Relaxed structures from a DFT study of SiH4 adsorbed on Ir(111) precovered with 1.9 acac per nm²

They can include metastable forms and reference structures, such as a clean host or a free molecule. Learned potentials proposed many of the starting structures, and made any amorphous part.

A slab (C15H25Ir150O6Si), relaxed in rev-vdW-DF2 with the first 100 atoms held:
197
Lattice="13.643 0 0 -6.8215 11.8152 0 0 0 32.5" pbc="T T F"
Ir 1.364 0.788 6
Ir 4.093 0.788 6
Ir 6.821 0.788 6
Ir 9.55 0.788 6
Ir 12.279 0.788 6
Ir 0 3.151 6
Ir 2.729 3.151 6
Ir 5.457 3.151 6
Ir 8.186 3.151 6
Ir 10.914 3.151 6
Ir -1.364 5.514 6
Ir 1.364 5.514 6
Ir 4.093 5.514 6
Ir 6.822 5.514 6
Ir 9.55 5.514 6
Ir -2.729 7.877 6
Ir 0 7.877 6
Ir 2.729 7.877 6
Ir 5.457 7.877 6
Ir 8.186 7.877 6
Ir -4.093 10.24 6
Ir -1.364 10.24 6
Ir 1.364 10.24 6
Ir 4.093 10.24 6
Ir 6.822 10.24 6
Ir 0 0 8.228
Ir 2.729 0 8.228
Ir 5.457 0 8.228
Ir 8.186 0 8.228
Ir 10.914 0 8.228
Ir -1.364 2.363 8.228
Ir 1.364 2.363 8.228
Ir 4.093 2.363 8.228
Ir 6.822 2.363 8.228
Ir 9.55 2.363 8.228
Ir -2.729 4.726 8.228
Ir 0 4.726 8.228
Ir 2.729 4.726 8.228
Ir 5.457 4.726 8.228
Ir 8.186 4.726 8.228
Ir -4.093 7.089 8.228
Ir -1.364 7.089 8.228
Ir 1.364 7.089 8.228
Ir 4.093 7.089 8.228
Ir 6.821 7.089 8.228
Ir -5.457 9.452 8.228
Ir -2.729 9.452 8.228
Ir 0 9.452 8.228
Ir 2.729 9.452 8.228
Ir 5.457 9.452 8.228
Ir 0 1.575 10.456
Ir 2.729 1.575 10.456
Ir 5.457 1.575 10.456
Ir 8.186 1.575 10.456
Ir 10.914 1.575 10.456
Ir -1.364 3.938 10.456
Ir 1.364 3.938 10.456
Ir 4.093 3.938 10.456
Ir 6.822 3.938 10.456
Ir 9.55 3.938 10.456
Ir -2.729 6.301 10.456
Ir 0 6.301 10.456
Ir 2.729 6.301 10.456
Ir 5.457 6.301 10.456
Ir 8.186 6.301 10.456
Ir -4.093 8.665 10.456
Ir -1.364 8.665 10.456
Ir 1.364 8.665 10.456
Ir 4.093 8.665 10.456
Ir 6.821 8.665 10.456
Ir -5.457 11.027 10.456
Ir -2.729 11.027 10.456
Ir 0 11.027 10.456
Ir 2.729 11.027 10.456
Ir 5.457 11.027 10.456
Ir 1.364 0.788 12.684
Ir 4.093 0.788 12.684
Ir 6.821 0.788 12.684
Ir 9.55 0.788 12.684
Ir 12.279 0.788 12.684
Ir 0 3.151 12.684
Ir 2.729 3.151 12.684
Ir 5.457 3.151 12.684
Ir 8.186 3.151 12.684
Ir 10.914 3.151 12.684
Ir -1.364 5.514 12.684
Ir 1.364 5.514 12.684
Ir 4.093 5.514 12.684
Ir 6.822 5.514 12.684
Ir 9.55 5.514 12.684
Ir -2.729 7.877 12.684
Ir 0 7.877 12.684
Ir 2.729 7.877 12.684
Ir 5.457 7.877 12.684
Ir 8.186 7.877 12.684
Ir -4.093 10.24 12.684
Ir -1.364 10.24 12.684
Ir 1.364 10.24 12.684
Ir 4.093 10.24 12.684
Ir 6.822 10.24 12.684
Ir -1.362 2.361 14.891
Ir 1.373 2.364 14.894
Ir 4.103 2.357 14.901
Ir 6.82 2.357 14.903
Ir 9.539 2.356 14.895
Ir 0.01 4.729 14.887
Ir 2.74 4.738 14.893
Ir 5.473 4.733 14.942
Ir 8.174 4.726 14.939
Ir 10.913 4.726 14.893
Ir -1.361 7.092 14.882
Ir 1.377 7.104 14.913
Ir 4.093 7.1 14.909
Ir 9.533 7.086 14.914
Ir -2.738 9.445 14.891
Ir 2.729 9.448 14.921
Ir 5.46 9.441 14.935
Ir 8.177 9.438 14.906
Ir 0.009 9.46 14.945
Ir -6.806 11.799 14.929
Ir -4.108 11.802 14.903
Ir -1.358 11.814 14.901
Ir 1.353 11.812 14.915
Ir 4.1 11.811 14.881
Ir 6.81 7.082 14.951
Ir -2.725 11.031 17.039
Ir -0.006 1.601 17.079
Ir 2.72 1.594 17.07
Ir 10.928 1.581 17.077
Ir -1.347 3.943 17.08
Ir 1.362 3.937 17.079
Ir 4.068 3.904 17.055
Ir 6.849 3.939 17.111
Ir 9.612 3.936 17.057
Ir -2.696 6.302 17.073
Ir -0.003 6.282 17.071
Ir 5.441 6.274 17.112
Ir 8.228 6.296 17.127
Ir -1.391 8.638 17.062
Ir 1.334 8.637 17.128
Ir 0.013 11.022 17.128
Ir -5.443 11.068 17.14
Ir 2.762 11.079 17.066
Ir 5.449 11.056 17.076
Ir 5.433 1.559 17.151
Ir 8.201 1.588 17.186
Ir 2.743 6.282 17.181
Ir -4.075 8.692 17.177
Ir 4.075 8.712 17.16
Ir 6.823 8.664 17.154
O 7.273 3.553 19.045
C 7.453 2.19 19.127
O 4.912 6.135 19.066
C 3.625 6.638 19.123
C -4.777 9.283 19.127
O -4.957 10.646 19.073
C 6.028 1.553 19.193
O 8.05 6.307 19.206
C 3.759 8.193 19.201
C 7.44 8.619 19.193
O 1.449 8.809 19.219
O -0.258 11.036 19.225
C 6.015 0.217 19.776
H 5.377 2.238 19.757
C 7.541 7.291 19.805
H 4.658 8.436 19.789
C 2.584 8.842 19.771
H 6.799 9.287 19.793
H -2.817 9.397 20.005
H 9.37 2.355 20.098
H 2.828 4.881 20.086
C 2.827 5.97 20.234
H 1.785 6.317 20.247
C -3.781 8.915 20.217
H 8.601 0.755 20.293
C 8.413 1.838 20.253
H -3.615 7.83 20.27
H 4.275 0.172 20.985
H 3.396 10.376 20.992
C 2.68 9.541 21.092
C -1.463 11.805 21.101
H 7.987 2.171 21.218
H 5.62 4.199 21.151
H 3.293 6.196 21.213
C 7.142 7.078 21.231
H -4.15 9.279 21.196
H 6.041 7.038 21.269
H 1.702 9.928 21.399
H -1.305 10.776 21.447
H 7.538 6.124 21.599
H 5.729 0.71 21.847
H 7.473 7.915 21.863
H 3.084 8.862 21.86
H 3.728 3.082 22.222
Si 5 3.826 22.451
H 5.934 2.952 23.223
H 4.718 5.049 23.258

A slab (C15H25Ir150O6Si), relaxed in rev-vdW-DF2 with the first 100 atoms held:
197
Lattice="13.643 0 0 -6.8215 11.8152 0 0 0 32.5" pbc="T T F"
Ir 1.364 0.788 6
Ir 4.093 0.788 6
Ir 6.821 0.788 6
Ir 9.55 0.788 6
Ir 12.279 0.788 6
Ir 0 3.151 6
Ir 2.729 3.151 6
Ir 5.457 3.151 6
Ir 8.186 3.151 6
Ir 10.914 3.151 6
Ir -1.364 5.514 6
Ir 1.364 5.514 6
Ir 4.093 5.514 6
Ir 6.822 5.514 6
Ir 9.55 5.514 6
Ir -2.729 7.877 6
Ir 0 7.877 6
Ir 2.729 7.877 6
Ir 5.457 7.877 6
Ir 8.186 7.877 6
Ir -4.093 10.24 6
Ir -1.364 10.24 6
Ir 1.364 10.24 6
Ir 4.093 10.24 6
Ir 6.822 10.24 6
Ir 0 0 8.228
Ir 2.729 0 8.228
Ir 5.457 0 8.228
Ir 8.186 0 8.228
Ir 10.914 0 8.228
Ir -1.364 2.363 8.228
Ir 1.364 2.363 8.228
Ir 4.093 2.363 8.228
Ir 6.822 2.363 8.228
Ir 9.55 2.363 8.228
Ir -2.729 4.726 8.228
Ir 0 4.726 8.228
Ir 2.729 4.726 8.228
Ir 5.457 4.726 8.228
Ir 8.186 4.726 8.228
Ir -4.093 7.089 8.228
Ir -1.364 7.089 8.228
Ir 1.364 7.089 8.228
Ir 4.093 7.089 8.228
Ir 6.821 7.089 8.228
Ir -5.457 9.452 8.228
Ir -2.729 9.452 8.228
Ir 0 9.452 8.228
Ir 2.729 9.452 8.228
Ir 5.457 9.452 8.228
Ir 0 1.575 10.456
Ir 2.729 1.575 10.456
Ir 5.457 1.575 10.456
Ir 8.186 1.575 10.456
Ir 10.914 1.575 10.456
Ir -1.364 3.938 10.456
Ir 1.364 3.938 10.456
Ir 4.093 3.938 10.456
Ir 6.822 3.938 10.456
Ir 9.55 3.938 10.456
Ir -2.729 6.301 10.456
Ir 0 6.301 10.456
Ir 2.729 6.301 10.456
Ir 5.457 6.301 10.456
Ir 8.186 6.301 10.456
Ir -4.093 8.665 10.456
Ir -1.364 8.665 10.456
Ir 1.364 8.665 10.456
Ir 4.093 8.665 10.456
Ir 6.821 8.665 10.456
Ir -5.457 11.027 10.456
Ir -2.729 11.027 10.456
Ir 0 11.027 10.456
Ir 2.729 11.027 10.456
Ir 5.457 11.027 10.456
Ir 1.364 0.788 12.684
Ir 4.093 0.788 12.684
Ir 6.821 0.788 12.684
Ir 9.55 0.788 12.684
Ir 12.279 0.788 12.684
Ir 0 3.151 12.684
Ir 2.729 3.151 12.684
Ir 5.457 3.151 12.684
Ir 8.186 3.151 12.684
Ir 10.914 3.151 12.684
Ir -1.364 5.514 12.684
Ir 1.364 5.514 12.684
Ir 4.093 5.514 12.684
Ir 6.822 5.514 12.684
Ir 9.55 5.514 12.684
Ir -2.729 7.877 12.684
Ir 0 7.877 12.684
Ir 2.729 7.877 12.684
Ir 5.457 7.877 12.684
Ir 8.186 7.877 12.684
Ir -4.093 10.24 12.684
Ir -1.364 10.24 12.684
Ir 1.364 10.24 12.684
Ir 4.093 10.24 12.684
Ir 6.822 10.24 12.684
Ir -1.364 2.369 14.89
Ir 1.37 2.369 14.893
Ir 4.102 2.356 14.896
Ir 6.82 2.357 14.899
Ir 9.539 2.36 14.894
Ir -2.723 4.746 14.913
Ir 0.004 4.735 14.893
Ir 2.732 4.742 14.896
Ir 5.472 4.732 14.936
Ir 8.181 4.732 14.934
Ir -1.361 7.084 14.905
Ir 1.379 7.1 14.917
Ir 4.089 7.099 14.906
Ir 6.814 7.083 14.944
Ir 9.545 7.09 14.932
Ir -2.736 9.434 14.895
Ir 2.726 9.444 14.919
Ir 5.458 9.439 14.931
Ir 8.178 9.438 14.905
Ir 0.005 9.451 14.948
Ir -6.808 11.799 14.92
Ir -4.11 11.799 14.897
Ir -1.36 11.814 14.896
Ir 1.349 11.81 14.911
Ir 4.097 11.81 14.875
Ir 4.08 3.898 17.048
Ir -2.734 11.031 17.036
Ir -0.011 1.591 17.073
Ir 2.726 1.589 17.064
Ir 5.432 1.559 17.148
Ir 10.923 1.571 17.072
Ir -1.361 3.894 17.072
Ir 1.374 3.885 17.089
Ir 6.844 3.936 17.106
Ir 9.587 3.909 17.054
Ir 5.445 6.276 17.097
Ir 8.199 6.299 17.116
Ir -1.398 8.681 17.067
Ir 1.351 8.67 17.12
Ir 6.814 8.672 17.139
Ir 0.007 11.024 17.131
Ir -5.452 11.073 17.131
Ir 2.757 11.075 17.061
Ir 5.444 11.057 17.069
Ir 8.194 1.584 17.183
Ir 0.006 6.292 17.151
Ir 2.79 6.292 17.228
Ir -4.098 8.723 17.19
Ir 4.076 8.717 17.156
Ir -2.752 6.285 17.281
H 1.344 5.596 18.167
H -3.2 6.187 18.833
O 7.279 3.555 19.044
C 7.45 2.191 19.124
O 5 6.198 19.067
Si -1.223 6.416 19.123
C -4.848 9.306 19.142
O -5.042 10.668 19.075
C 6.022 1.563 19.192
O 7.981 6.318 19.198
C 3.704 6.668 19.159
C 3.788 8.229 19.208
C 7.378 8.63 19.192
O 1.465 8.807 19.222
O -0.267 11.045 19.234
C 6.001 0.228 19.776
H 5.377 2.255 19.758
C 7.454 7.295 19.794
H 4.68 8.512 19.786
C 2.596 8.85 19.778
H 6.724 9.297 19.779
H -1.22 7.655 19.973
H 9.371 2.342 20.09
H -1.196 5.273 20.098
H -2.913 9.439 20.075
C 8.41 1.833 20.248
H 2.979 4.905 20.169
H 8.588 0.749 20.29
C 2.992 5.993 20.323
C -3.891 8.981 20.275
H 1.956 6.346 20.43
H -3.745 7.9 20.396
H 4.237 0.148 20.942
H 3.348 10.41 21.002
C 5.322 0.008 21.092
C 2.676 9.54 21.105
H 7.987 2.173 21.212
C 7.039 7.067 21.215
H -4.289 9.4 21.219
H 3.541 6.204 21.26
H 7.068 5.996 21.448
H 6.025 7.458 21.373
H 1.684 9.881 21.425
H -1.317 10.808 21.464
H 5.647 0.759 21.827
H 7.714 7.621 21.89
H 3.121 8.878 21.863

A slab (C15H25Ir150O6Si), relaxed in rev-vdW-DF2 with the first 100 atoms held:
197
Lattice="13.643 0 0 -6.8215 11.8152 0 0 0 32.5" pbc="T T F"
Ir 1.364 0.788 6
Ir 4.093 0.788 6
Ir 6.821 0.788 6
Ir 9.55 0.788 6
Ir 12.279 0.788 6
Ir 0 3.151 6
Ir 2.729 3.151 6
Ir 5.457 3.151 6
Ir 8.186 3.151 6
Ir 10.914 3.151 6
Ir -1.364 5.514 6
Ir 1.364 5.514 6
Ir 4.093 5.514 6
Ir 6.822 5.514 6
Ir 9.55 5.514 6
Ir -2.729 7.877 6
Ir 0 7.877 6
Ir 2.729 7.877 6
Ir 5.457 7.877 6
Ir 8.186 7.877 6
Ir -4.093 10.24 6
Ir -1.364 10.24 6
Ir 1.364 10.24 6
Ir 4.093 10.24 6
Ir 6.822 10.24 6
Ir 0 0 8.228
Ir 2.729 0 8.228
Ir 5.457 0 8.228
Ir 8.186 0 8.228
Ir 10.914 0 8.228
Ir -1.364 2.363 8.228
Ir 1.364 2.363 8.228
Ir 4.093 2.363 8.228
Ir 6.822 2.363 8.228
Ir 9.55 2.363 8.228
Ir -2.729 4.726 8.228
Ir 0 4.726 8.228
Ir 2.729 4.726 8.228
Ir 5.457 4.726 8.228
Ir 8.186 4.726 8.228
Ir -4.093 7.089 8.228
Ir -1.364 7.089 8.228
Ir 1.364 7.089 8.228
Ir 4.093 7.089 8.228
Ir 6.821 7.089 8.228
Ir -5.457 9.452 8.228
Ir -2.729 9.452 8.228
Ir 0 9.452 8.228
Ir 2.729 9.452 8.228
Ir 5.457 9.452 8.228
Ir 0 1.575 10.456
Ir 2.729 1.575 10.456
Ir 5.457 1.575 10.456
Ir 8.186 1.575 10.456
Ir 10.914 1.575 10.456
Ir -1.364 3.938 10.456
Ir 1.364 3.938 10.456
Ir 4.093 3.938 10.456
Ir 6.822 3.938 10.456
Ir 9.55 3.938 10.456
Ir -2.729 6.301 10.456
Ir 0 6.301 10.456
Ir 2.729 6.301 10.456
Ir 5.457 6.301 10.456
Ir 8.186 6.301 10.456
Ir -4.093 8.665 10.456
Ir -1.364 8.665 10.456
Ir 1.364 8.665 10.456
Ir 4.093 8.665 10.456
Ir 6.821 8.665 10.456
Ir -5.457 11.027 10.456
Ir -2.729 11.027 10.456
Ir 0 11.027 10.456
Ir 2.729 11.027 10.456
Ir 5.457 11.027 10.456
Ir 1.364 0.788 12.684
Ir 4.093 0.788 12.684
Ir 6.821 0.788 12.684
Ir 9.55 0.788 12.684
Ir 12.279 0.788 12.684
Ir 0 3.151 12.684
Ir 2.729 3.151 12.684
Ir 5.457 3.151 12.684
Ir 8.186 3.151 12.684
Ir 10.914 3.151 12.684
Ir -1.364 5.514 12.684
Ir 1.364 5.514 12.684
Ir 4.093 5.514 12.684
Ir 6.822 5.514 12.684
Ir 9.55 5.514 12.684
Ir -2.729 7.877 12.684
Ir 0 7.877 12.684
Ir 2.729 7.877 12.684
Ir 5.457 7.877 12.684
Ir 8.186 7.877 12.684
Ir -4.093 10.24 12.684
Ir -1.364 10.24 12.684
Ir 1.364 10.24 12.684
Ir 4.093 10.24 12.684
Ir 6.822 10.24 12.684
Ir 5.463 0.001 14.906
Ir 8.175 0.001 14.915
Ir 10.92 0 14.885
Ir -1.36 2.363 14.89
Ir 1.374 2.379 14.918
Ir 4.108 2.363 14.918
Ir 6.822 2.354 14.905
Ir 9.539 2.357 14.896
Ir -2.731 4.731 14.884
Ir 0.007 4.737 14.918
Ir 2.73 4.729 14.933
Ir 5.474 4.71 14.937
Ir 8.17 4.728 14.94
Ir -1.359 7.088 14.892
Ir 1.358 7.085 14.913
Ir 4.087 7.082 14.903
Ir 6.831 7.092 14.909
Ir 9.536 7.089 14.912
Ir -2.74 9.446 14.892
Ir 5.472 9.448 14.902
Ir 8.184 9.442 14.905
Ir -0.005 9.464 14.909
Ir 2.733 9.454 14.892
Ir -6.8 11.802 14.92
Ir -4.105 11.807 14.9
Ir -2.723 11.03 17.045
Ir -0.018 1.579 17.07
Ir 2.736 1.578 17.07
Ir 10.923 1.57 17.078
Ir -1.39 3.92 17.066
Ir 1.367 3.914 17.119
Ir 4.105 3.937 17.13
Ir 9.602 3.939 17.058
Ir 6.847 3.954 17.129
Ir -2.719 6.31 17.064
Ir 2.753 6.324 17.115
Ir 5.443 6.321 17.054
Ir 8.218 6.302 17.135
Ir -1.377 8.658 17.06
Ir 1.378 8.693 17.056
Ir 4.091 8.689 17.07
Ir 0.026 11.001 17.13
Ir 2.757 11.036 17.075
Ir 5.444 11.04 17.071
Ir -5.442 11.066 17.136
Ir 5.447 1.543 17.159
Ir 8.206 1.593 17.174
Ir -0.019 6.321 17.163
Ir -4.084 8.686 17.172
Ir 6.797 8.662 17.154
C 7.489 2.168 19.12
O 7.279 3.531 19.06
H 4.012 4.194 19.08
C -4.798 9.264 19.123
O -4.924 10.639 19.066
C 6.075 1.502 19.189
O 7.951 6.338 19.22
O 2.596 6.592 19.247
C 7.411 8.672 19.204
O -0.198 10.987 19.244
O 1.14 4.043 19.263
C 0.206 6.272 19.34
C 0.186 4.824 19.59
C 1.458 6.979 19.649
C 7.32 7.316 19.724
C 6.073 0.172 19.785
H 5.438 2.171 19.781
H -0.66 6.77 19.791
H 6.771 9.367 19.768
H -2.852 9.307 20.049
H 9.405 2.358 20.082
C 8.458 1.824 20.24
H -1.066 3.196 20.224
C -3.836 8.853 20.229
H 8.667 0.745 20.273
H -1.859 4.813 20.302
H -3.717 7.761 20.265
H 0.575 8.814 20.332
C -0.919 4.262 20.441
H 3.116 2.467 20.617
Si 3.733 3.82 20.56
H 5.413 7.224 20.635
C 1.396 8.133 20.608
H 2.346 8.683 20.603
C 6.463 7.024 20.917
H 4.316 0.046 20.955
C -1.415 11.775 21.109
H 8.03 2.147 21.208
H 5.069 3.791 21.234
H 6.563 5.973 21.213
H -4.222 9.212 21.203
H 2.896 4.834 21.254
H -0.612 4.366 21.499
H -1.19 10.778 21.509
H 1.191 7.752 21.624
H 5.697 0.742 21.826
H 6.707 7.696 21.754

A slab (C15H25Ir150O6Si), relaxed in rev-vdW-DF2 with the first 100 atoms held:
197
Lattice="13.643 0 0 -6.8215 11.8152 0 0 0 32.5" pbc="T T F"
Ir 1.364 0.788 6
Ir 4.093 0.788 6
Ir 6.821 0.788 6
Ir 9.55 0.788 6
Ir 12.279 0.788 6
Ir 0 3.151 6
Ir 2.729 3.151 6
Ir 5.457 3.151 6
Ir 8.186 3.151 6
Ir 10.914 3.151 6
Ir -1.364 5.514 6
Ir 1.364 5.514 6
Ir 4.093 5.514 6
Ir 6.822 5.514 6
Ir 9.55 5.514 6
Ir -2.729 7.877 6
Ir 0 7.877 6
Ir 2.729 7.877 6
Ir 5.457 7.877 6
Ir 8.186 7.877 6
Ir -4.093 10.24 6
Ir -1.364 10.24 6
Ir 1.364 10.24 6
Ir 4.093 10.24 6
Ir 6.822 10.24 6
Ir 0 0 8.228
Ir 2.729 0 8.228
Ir 5.457 0 8.228
Ir 8.186 0 8.228
Ir 10.914 0 8.228
Ir -1.364 2.363 8.228
Ir 1.364 2.363 8.228
Ir 4.093 2.363 8.228
Ir 6.822 2.363 8.228
Ir 9.55 2.363 8.228
Ir -2.729 4.726 8.228
Ir 0 4.726 8.228
Ir 2.729 4.726 8.228
Ir 5.457 4.726 8.228
Ir 8.186 4.726 8.228
Ir -4.093 7.089 8.228
Ir -1.364 7.089 8.228
Ir 1.364 7.089 8.228
Ir 4.093 7.089 8.228
Ir 6.821 7.089 8.228
Ir -5.457 9.452 8.228
Ir -2.729 9.452 8.228
Ir 0 9.452 8.228
Ir 2.729 9.452 8.228
Ir 5.457 9.452 8.228
Ir 0 1.575 10.456
Ir 2.729 1.575 10.456
Ir 5.457 1.575 10.456
Ir 8.186 1.575 10.456
Ir 10.914 1.575 10.456
Ir -1.364 3.938 10.456
Ir 1.364 3.938 10.456
Ir 4.093 3.938 10.456
Ir 6.822 3.938 10.456
Ir 9.55 3.938 10.456
Ir -2.729 6.301 10.456
Ir 0 6.301 10.456
Ir 2.729 6.301 10.456
Ir 5.457 6.301 10.456
Ir 8.186 6.301 10.456
Ir -4.093 8.665 10.456
Ir -1.364 8.665 10.456
Ir 1.364 8.665 10.456
Ir 4.093 8.665 10.456
Ir 6.821 8.665 10.456
Ir -5.457 11.027 10.456
Ir -2.729 11.027 10.456
Ir 0 11.027 10.456
Ir 2.729 11.027 10.456
Ir 5.457 11.027 10.456
Ir 1.364 0.788 12.684
Ir 4.093 0.788 12.684
Ir 6.821 0.788 12.684
Ir 9.55 0.788 12.684
Ir 12.279 0.788 12.684
Ir 0 3.151 12.684
Ir 2.729 3.151 12.684
Ir 5.457 3.151 12.684
Ir 8.186 3.151 12.684
Ir 10.914 3.151 12.684
Ir -1.364 5.514 12.684
Ir 1.364 5.514 12.684
Ir 4.093 5.514 12.684
Ir 6.822 5.514 12.684
Ir 9.55 5.514 12.684
Ir -2.729 7.877 12.684
Ir 0 7.877 12.684
Ir 2.729 7.877 12.684
Ir 5.457 7.877 12.684
Ir 8.186 7.877 12.684
Ir -4.093 10.24 12.684
Ir -1.364 10.24 12.684
Ir 1.364 10.24 12.684
Ir 4.093 10.24 12.684
Ir 6.822 10.24 12.684
Ir 5.463 -0.001 14.894
Ir -1.345 2.348 14.91
Ir 1.368 2.361 14.891
Ir 4.097 2.355 14.899
Ir 6.82 2.356 14.897
Ir 9.544 2.354 14.891
Ir 0.009 4.722 14.88
Ir 2.735 4.735 14.893
Ir 5.473 4.735 14.934
Ir 8.172 4.725 14.929
Ir 10.915 4.722 14.892
Ir -1.361 7.091 14.878
Ir 1.378 7.104 14.906
Ir 4.091 7.102 14.906
Ir 6.809 7.086 14.949
Ir 9.532 7.088 14.905
Ir -2.74 9.446 14.884
Ir 5.46 9.446 14.95
Ir 8.167 9.445 14.911
Ir 0.01 9.461 14.942
Ir 2.735 9.454 14.915
Ir -4.12 11.805 14.904
Ir 1.355 11.811 14.914
Ir 4.115 11.809 14.9
Ir -6.819 11.811 14.966
Ir 4.075 3.906 17.048
Ir -2.723 11.031 17.032
Ir 2.744 1.585 17.06
Ir 5.433 1.561 17.144
Ir 10.886 1.601 17.074
Ir 6.846 3.938 17.104
Ir 9.606 3.939 17.051
Ir -1.364 3.982 17.069
Ir 1.376 3.967 17.072
Ir -2.698 6.31 17.067
Ir -0.005 6.291 17.065
Ir 5.441 6.267 17.106
Ir 8.228 6.288 17.116
Ir -1.389 8.641 17.056
Ir 1.329 8.637 17.124
Ir 6.837 8.64 17.149
Ir 4.056 8.674 17.141
Ir -5.4 11.039 17.123
Ir 0.01 11.021 17.131
Ir 2.724 11.068 17.058
Ir 8.194 1.591 17.187
Ir 2.74 6.276 17.181
Ir -4.073 8.683 17.17
Ir 0.016 1.665 17.291
Ir 5.405 11.011 17.284
H 0.601 2.255 18.676
H 5.194 10.544 18.815
O 7.258 3.56 19.042
Si 12.696 0.605 19.141
C 7.437 2.197 19.125
O 4.912 6.112 19.06
C 3.625 6.614 19.124
C -4.768 9.252 19.124
O -4.949 10.616 19.073
C 6.011 1.565 19.189
O 8.064 6.278 19.194
C 3.755 8.168 19.199
C 7.451 8.587 19.197
O 1.448 8.8 19.219
O -0.277 11.046 19.232
C 5.987 0.229 19.771
H 5.364 2.255 19.753
C 7.543 7.254 19.796
H 4.657 8.41 19.783
C 2.587 8.83 19.765
H 6.816 9.248 19.81
H 11.545 1.227 19.886
H -2.805 9.361 20.003
H 9.342 2.375 20.115
H 2.84 4.854 20.085
H -0.042 0.078 20.213
C 2.843 5.942 20.242
C -3.771 8.88 20.212
H 8.586 0.766 20.294
C 8.389 1.847 20.257
H 1.802 6.293 20.277
H -3.606 7.794 20.26
H 4.205 0.105 20.902
H 3.387 10.405 20.942
C 5.292 0.004 21.077
C 2.695 9.555 21.072
H 7.949 2.172 21.219
H 3.332 6.152 21.213
C 7.116 7.019 21.211
H 6.015 7.059 21.242
H -4.14 9.24 21.192
H 1.715 9.931 21.388
H 7.441 6.027 21.547
H -1.325 10.815 21.465
H 5.576 0.774 21.81
H 3.128 8.903 21.846
H 7.502 7.809 21.873
